Relaxed structures from a DFT study of an As vacancy near the interface of Al2O3 on cation-terminated In0.5Ga0.5As(001)

They can include metastable forms and reference structures, such as a clean host or a free molecule. Learned potentials proposed many of the starting structures, and made any amorphous part.

A periodic cell (Al58As47Ga28H2In28O98, charge -3), relaxed in HSE06:
261
Lattice="11.849 0 0 0 11.7451 0 0.4268 0.5867 31.418" pbc="T T T"
Ga 9.04 3.206 0.073
In 6.518 5.742 0.094
In 0.448 0.091 0.188
O 7.869 10.627 0.163
Ga 2.676 3.356 0.282
In 11.353 6.69 0.329
In 6.131 0.085 0.528
Ga 2.878 9.194 0.881
Ga 8.93 9.307 0.95
As 4.373 4.789 1.537
As 7.612 1.936 1.623
As 10.223 4.757 1.671
As 1.691 1.71 1.854
As 1.492 7.517 1.872
As 7.452 7.56 1.891
As 4.381 10.649 2.013
As 10.481 10.842 1.996
In 0.074 3.297 3.123
In 5.82 3.247 3.157
Ga 3.084 6.107 3.226
Ga 8.931 0.563 3.288
Ga 8.859 6.115 3.308
In 0.047 9.164 3.409
Ga 3.073 0.43 3.454
In 5.995 9.163 3.516
As 10.406 1.918 4.719
As 1.717 4.632 4.66
As 7.533 4.59 4.71
As 4.325 7.59 4.745
As 10.246 7.631 4.769
As 1.74 10.55 4.812
As 4.68 1.599 4.859
In 7.517 10.961 5.054
Ga 3.15 3.112 6.074
In 0.096 6.124 6.121
In 11.918 0.297 6.153
Ga 8.912 3.138 6.235
In 6 6.134 6.155
Ga 3.122 9.115 6.307
Ga 8.894 9.125 6.347
As 7.534 1.395 7.359
As 4.666 10.697 7.404
As 1.739 1.711 7.616
As 4.446 4.6 7.617
As 10.352 4.64 7.625
As 1.708 7.552 7.65
As 7.595 7.531 7.728
As 10.453 10.508 7.715
In 6.094 2.996 8.894
Ga 8.989 0.265 9.012
In 5.949 9.117 9.019
Ga 3.169 11.902 8.958
In 11.967 3.158 9.062
Ga 3.093 6.072 9.067
Ga 8.989 6.06 9.108
In 0.157 9.017 9.14
As 4.449 1.688 10.504
As 7.611 4.539 10.501
As 4.457 7.547 10.548
As 1.756 10.519 10.549
As 7.64 10.495 10.527
As 10.375 1.681 10.559
As 1.69 4.655 10.556
As 10.363 7.541 10.583
Ga 3.08 3.171 11.939
In 6.08 0.262 11.959
Ga 9.016 3.168 11.984
In 6.079 6.068 11.98
Ga 3.056 8.997 11.961
Ga 8.969 9.013 11.987
In 11.977 11.953 12.011
In 11.968 6.105 12.062
As 4.442 10.479 13.358
As 1.689 1.773 13.461
As 7.646 1.758 13.484
As 4.443 4.622 13.46
As 10.379 4.606 13.536
As 7.664 7.525 13.541
As 10.34 10.456 13.474
As 1.691 7.61 13.553
Ga 3.101 11.979 14.737
Ga 3.083 6.083 14.908
In 6.021 9.088 14.86
Ga 9.011 11.994 14.869
In 5.995 3.164 14.968
Ga 9.034 6.035 15.034
In 11.828 8.974 15.03
In 11.96 3.178 15.055
As 1.613 10.685 16.217
As 4.515 1.467 16.335
As 7.475 10.722 16.301
As 4.515 7.543 16.375
As 10.378 1.574 16.48
As 7.647 4.523 16.519
As 1.781 4.678 16.472
As 10.399 7.419 16.664
Ga 2.909 9.034 17.407
Ga 8.775 9.083 17.497
Ga 3.081 2.902 17.634
In 6.426 6.428 17.786
In 0.424 0.5 17.996
Ga 8.876 2.812 17.984
In 6.099 0.386 18.246
O 1.545 7.979 18.172
In 0.498 6.172 18.256
O 7.399 8.136 18.403
O 1.631 2.122 18.605
O 7.846 1.494 18.929
O 4.337 3.335 18.965
H 9.648 3.68 19.023
O 2.841 10.004 19.096
O 8.77 10.146 19.123
O 3.385 6.022 19.533
O 4.369 0.701 19.615
Al 1.377 8.973 19.593
Al 7.238 9.289 19.747
O 5.745 10.24 19.679
O 0.727 4.635 19.762
Al 4.591 4.841 19.803
O 6.08 5.832 19.794
O 11.54 9.356 19.857
O 11.66 11.781 19.931
Al 1.173 2.972 20.077
Al 10.211 10.643 20.123
Al 4.064 10.789 20.142
O 11.813 6.98 20.482
Al 4.401 2.253 20.582
Al 8.032 1.491 20.744
O 11.496 2.513 20.844
O 6.299 2.228 20.905
Al 3.117 6.819 21.009
O 2.292 8.33 20.963
O 9.595 0.5 21.107
O 2.619 2.948 21.102
Al 0.473 5.529 21.242
O 7.221 8.213 21.195
Al 11.04 8.354 21.347
O 4.774 4.034 21.392
Al 6.218 6.719 21.356
O 9.621 9.543 21.409
O 8.596 3.108 21.504
Al 11.455 0.841 21.605
O 3.212 10.643 21.8
Al 6.734 3.702 21.916
O 7.374 11.953 21.925
Al 10.322 3.293 21.96
O 2.136 5.671 21.995
O 4.575 6.943 21.987
O 4.334 1.212 22.185
O 10.977 4.925 22.235
O 1.268 0.944 22.393
Al 3.088 4.098 22.448
O 6.953 5.452 22.36
O 9.921 7.404 22.475
Al 8.521 8.563 22.492
O 0.366 9.059 22.538
Al 2.18 9.272 22.47
Al 6.015 1.105 22.619
Al 9.015 11.508 22.797
Al 2.894 12.132 22.827
O 10.9 11.445 22.993
O 11.029 2.361 23.288
O 6.559 2.704 23.358
Al 10.298 6.044 23.498
O 1.625 3.764 23.619
O 2.907 8.125 23.629
O 4.174 4.781 23.705
O 8.574 9.977 23.652
Al 1.045 2.078 23.799
Al 3.821 6.584 23.816
O 7.625 7.707 23.831
Al 11.83 10.242 23.818
O 8.888 1.163 23.951
Al 7.292 6.009 24.049
O 1.814 10.351 24.062
O 8.964 5.199 24.247
O 6.215 0.471 24.379
O 2.813 1.309 24.365
O 11.761 6.374 24.454
Al 7.382 1.778 24.587
Al 1.196 5.126 24.737
O 5.292 6.85 24.736
Al 10.321 1.725 24.947
Al 2.415 8.995 25.091
Al 8.186 8.97 25.093
O 12.102 1.468 25.246
O 6.803 4.817 25.247
O 2.634 5.975 25.241
O 11.038 9.593 25.241
Al 5.044 4.691 25.261
O 6.365 9.578 25.389
O 9.49 7.601 25.558
Al 8.547 4.179 25.74
Al 11.409 7.797 25.719
O 10.26 3.409 25.819
Al 3.705 1.5 25.902
Al 5.406 8.195 25.905
Al 6.101 11.26 25.88
O 7.874 2.546 26.021
O 4.626 3.07 25.971
O 1.252 8.342 26.202
O 3.733 8.786 26.21
O 9.756 0.541 26.308
O 1.047 4.336 26.317
O 4.592 11.845 26.53
O 8.598 9.746 26.672
Al 10.295 10.547 26.709
Al 0.752 1.082 26.858
O 4.519 5.408 26.9
Al 2.618 5.146 27.035
O 2.404 1.523 27.131
Al 11.441 3.704 27.129
O 11.141 6.614 27.079
Al 9.377 6.713 27.078
O 6.572 7.511 27.085
O 12.108 11.209 27.076
O 6.965 12.097 27.221
O 8.696 5.12 27.254
Al 8.463 1.35 27.412
Al 2.607 8.134 27.604
Al 4.844 3.708 27.75
O 11.55 2.094 27.877
O 1.91 6.498 27.981
Al 7.619 8.909 28.032
O 3.101 3.85 28.206
Al 5.59 6.39 28.151
O 10.818 9.503 28.215
O 4.164 7.601 28.404
O 6.024 9.749 28.406
Al 5.436 12.147 28.393
O 4.907 2.129 28.461
O 8.63 2.758 28.501
O 6.222 4.685 28.481
Al 12.105 6.257 28.493
O 8.854 7.544 28.47
Al 12.23 10.432 28.627
Al 7.96 4.317 28.739
O 11.768 4.537 28.704
O 1.977 9.561 28.671
Al 3.08 1.989 28.786
O 9.264 12.17 28.882
O 3.722 11.932 29.143
Al 10.687 1.378 29.294
Al 5.186 8.613 29.433
Al 9.968 8.548 29.482
O 8.431 9.608 29.474
O 11.435 7.265 29.701
O 6.178 7.176 29.757
Al 3.025 10.514 29.775
Al 8.099 11.252 29.837
O 11.801 11.759 29.753
O 1.691 2.141 29.897
O 6.523 12.068 29.86
Al 0.644 3.559 30.059
O 8.322 4.867 30.407
O 10.882 2.715 30.548
O 4.161 9.408 30.58
H 4.087 3.259 30.675
O 1.508 4.677 31.064
O 10.375 8.858 31.205
O 2.109 10.787 31.234

A periodic cell (Al58As47Ga28H2In28O98, charge -2, net moment 1 μB), relaxed in HSE06:
261
Lattice="11.849 0 0 0 11.7451 0 0.4268 0.5867 31.418" pbc="T T T"
Ga 9.059 3.198 0.055
In 6.514 5.73 0.087
In 0.469 0.095 0.19
O 7.889 10.631 0.155
Ga 2.692 3.334 0.267
In 11.374 6.69 0.319
In 6.153 0.082 0.52
Ga 2.94 9.188 0.905
Ga 8.951 9.317 0.937
As 4.386 4.774 1.539
As 7.636 1.927 1.614
As 10.252 4.745 1.656
As 1.735 1.689 1.862
As 1.514 7.52 1.87
As 7.487 7.564 1.89
As 10.464 10.857 2.024
As 4.484 10.604 2.075
In 5.865 3.246 3.125
In 0.103 3.287 3.102
Ga 3.102 6.106 3.209
Ga 8.892 0.555 3.337
Ga 8.883 6.097 3.277
Ga 3.106 0.38 3.443
In 0.058 9.17 3.388
In 6.093 9.101 3.615
As 1.749 4.616 4.65
As 10.417 1.926 4.703
As 7.545 4.596 4.697
As 10.246 7.628 4.729
As 4.716 1.589 4.819
As 4.33 7.577 4.765
As 1.746 10.543 4.809
In 7.189 11.371 5.247
In 11.918 0.302 6.129
Ga 3.163 3.087 6.1
In 0.108 6.125 6.106
Ga 8.952 3.178 6.209
In 5.989 6.099 6.157
Ga 8.793 9.086 6.225
Ga 3.12 9.114 6.304
As 7.585 1.474 7.41
As 4.66 10.687 7.408
As 1.73 1.699 7.612
As 4.426 4.597 7.622
As 10.365 4.659 7.62
As 1.696 7.564 7.638
As 10.358 10.507 7.602
As 7.562 7.533 7.702
In 6.047 3.012 8.932
Ga 8.993 0.242 9.027
In 5.937 9.111 9.028
Ga 3.155 11.902 8.962
In 11.966 3.162 9.061
Ga 3.069 6.081 9.07
Ga 8.988 6.078 9.092
In 11.934 9.025 9.075
As 4.429 1.672 10.514
As 10.372 1.678 10.545
As 7.606 4.55 10.483
As 4.442 7.545 10.543
As 1.709 10.509 10.502
As 7.628 10.493 10.525
As 1.681 4.657 10.554
As 10.348 7.55 10.57
Ga 3.067 3.174 11.947
Ga 3.021 8.998 11.939
In 6.072 0.256 11.973
Ga 9.005 3.168 11.975
In 6.068 6.068 11.983
Ga 8.96 9.014 11.992
In 11.972 11.951 12.009
In 11.956 6.111 12.058
As 4.417 10.474 13.34
As 1.677 1.773 13.456
As 7.638 1.762 13.477
As 4.435 4.62 13.457
As 10.368 4.607 13.521
As 7.652 7.527 13.533
As 1.677 7.613 13.543
As 10.334 10.457 13.468
Ga 3.093 11.98 14.736
Ga 3.073 6.086 14.906
In 6.002 9.09 14.854
Ga 9.004 11.995 14.867
In 5.987 3.164 14.973
Ga 9.026 6.035 15.032
In 11.82 8.976 15.033
In 11.949 3.183 15.055
As 1.609 10.684 16.214
As 4.51 1.462 16.331
As 7.463 10.722 16.29
As 4.508 7.541 16.369
As 10.373 1.573 16.473
As 7.641 4.524 16.515
As 1.773 4.679 16.468
As 10.394 7.418 16.658
Ga 2.906 9.034 17.407
Ga 8.767 9.083 17.49
Ga 3.079 2.9 17.634
In 6.42 6.428 17.788
In 0.422 0.501 17.994
Ga 8.872 2.806 17.983
O 1.541 7.982 18.168
In 6.096 0.38 18.254
In 0.5 6.173 18.267
O 7.391 8.138 18.395
O 1.627 2.122 18.6
O 7.846 1.487 18.925
O 4.337 3.334 18.959
H 9.645 3.679 19.015
O 2.844 10.001 19.092
O 8.771 10.143 19.113
O 3.385 6.022 19.529
O 4.367 0.7 19.611
Al 1.379 8.972 19.594
Al 7.24 9.287 19.747
O 5.75 10.245 19.674
O 0.73 4.631 19.761
Al 4.589 4.838 19.801
O 6.079 5.83 19.791
O 11.542 9.354 19.857
O 11.66 11.779 19.924
Al 1.175 2.967 20.078
Al 10.211 10.638 20.12
Al 4.065 10.788 20.143
O 11.815 6.974 20.475
Al 4.404 2.25 20.582
Al 8.034 1.486 20.744
O 11.498 2.508 20.845
O 6.302 2.224 20.901
Al 3.12 6.816 21.008
O 2.295 8.327 20.963
O 9.597 0.492 21.105
O 2.622 2.944 21.101
Al 0.478 5.525 21.242
O 7.221 8.209 21.192
Al 11.041 8.349 21.345
O 4.776 4.031 21.389
Al 6.22 6.715 21.356
O 9.619 9.534 21.401
O 8.601 3.102 21.501
Al 11.458 0.835 21.603
O 3.213 10.639 21.799
Al 6.739 3.696 21.913
O 7.377 11.95 21.927
Al 10.325 3.289 21.962
O 2.139 5.667 21.994
O 4.577 6.939 21.987
O 4.338 1.207 22.182
O 10.983 4.921 22.235
O 1.271 0.94 22.393
Al 3.092 4.095 22.449
O 6.96 5.447 22.356
O 9.925 7.399 22.476
Al 8.524 8.557 22.491
O 0.368 9.053 22.537
Al 2.182 9.267 22.472
Al 6.018 1.101 22.622
Al 9.018 11.505 22.799
Al 2.897 12.128 22.826
O 10.903 11.44 22.991
O 11.032 2.359 23.291
O 6.564 2.701 23.356
Al 10.308 6.04 23.498
O 1.63 3.76 23.621
O 2.909 8.12 23.634
O 4.178 4.779 23.705
O 8.58 9.971 23.651
Al 1.048 2.076 23.797
Al 3.823 6.58 23.814
O 7.628 7.701 23.832
Al 11.833 10.237 23.816
O 8.893 1.159 23.956
Al 7.309 5.999 24.042
O 1.816 10.345 24.065
O 8.976 5.192 24.248
O 6.219 0.471 24.384
O 2.821 1.304 24.366
O 11.768 6.372 24.457
Al 7.387 1.778 24.587
Al 1.202 5.121 24.74
O 5.288 6.843 24.746
Al 10.327 1.722 24.948
Al 2.418 8.991 25.097
Al 8.193 8.965 25.092
O 12.108 1.466 25.247
O 6.811 4.817 25.248
O 2.64 5.968 25.248
O 11.045 9.591 25.244
Al 5.049 4.702 25.263
O 6.372 9.574 25.394
O 9.494 7.598 25.559
Al 8.552 4.176 25.742
Al 11.415 7.795 25.721
O 10.265 3.403 25.83
Al 3.717 1.5 25.9
Al 5.41 8.192 25.905
Al 6.113 11.258 25.884
O 7.878 2.543 26.026
O 4.63 3.075 25.976
O 1.258 8.343 26.216
O 3.738 8.783 26.219
O 9.766 0.541 26.314
O 1.052 4.333 26.323
O 4.606 11.848 26.541
O 8.606 9.742 26.675
Al 10.302 10.545 26.708
Al 0.764 1.078 26.854
O 4.523 5.408 26.912
Al 2.624 5.142 27.037
O 2.415 1.518 27.132
Al 11.45 3.698 27.133
O 11.145 6.61 27.081
Al 9.381 6.709 27.078
O 6.571 7.513 27.095
O 12.117 11.208 27.084
O 6.978 12.091 27.231
O 8.698 5.117 27.259
Al 8.472 1.352 27.414
Al 2.615 8.133 27.613
Al 4.848 3.707 27.754
O 11.57 2.089 27.888
O 1.919 6.495 27.989
Al 7.626 8.907 28.032
O 3.103 3.846 28.215
Al 5.589 6.39 28.156
O 10.827 9.501 28.219
O 4.168 7.604 28.423
O 6.037 9.755 28.417
Al 5.442 12.144 28.39
O 4.915 2.127 28.468
O 8.629 2.756 28.514
O 6.222 4.686 28.496
Al 12.112 6.254 28.488
O 8.86 7.54 28.473
Al 0.392 10.425 28.629
Al 7.96 4.317 28.74
O 11.778 4.534 28.711
O 1.984 9.558 28.702
Al 3.09 1.98 28.783
O 9.28 12.168 28.885
O 3.73 11.928 29.152
Al 10.706 1.364 29.297
Al 5.199 8.617 29.439
Al 9.976 8.545 29.479
O 8.441 9.601 29.48
O 11.443 7.259 29.702
O 6.187 7.177 29.768
Al 3.037 10.514 29.8
Al 8.107 11.249 29.826
O 11.821 11.746 29.773
O 1.711 2.134 29.915
O 6.53 12.066 29.866
Al 0.659 3.553 30.054
O 8.325 4.869 30.417
O 10.899 2.706 30.552
O 4.186 9.412 30.599
H 4.124 3.258 30.675
O 1.519 4.657 31.083
O 10.393 8.857 31.207
O 2.168 10.808 31.289
